Relaxed crystal structures

Ca(OH)2 (P21/c), relaxed in r2SCAN:
{"group": "P2_1/c", "cell": {"a": 5.416, "b": 6.056, "c": 5.969, "beta": 104.41}, "sites": [["Ca", "4e", 0.1873, 0.0701, 0.3122], ["O", "4e", 0.0928, 0.739, 0.5051], ["O", "4e", 0.4267, 0.1224, 0.7213], ["H", "4e", 0.2747, 0.723, 0.5767], ["H", "4e", 0.3677, 0.5002, 0.2976]]}
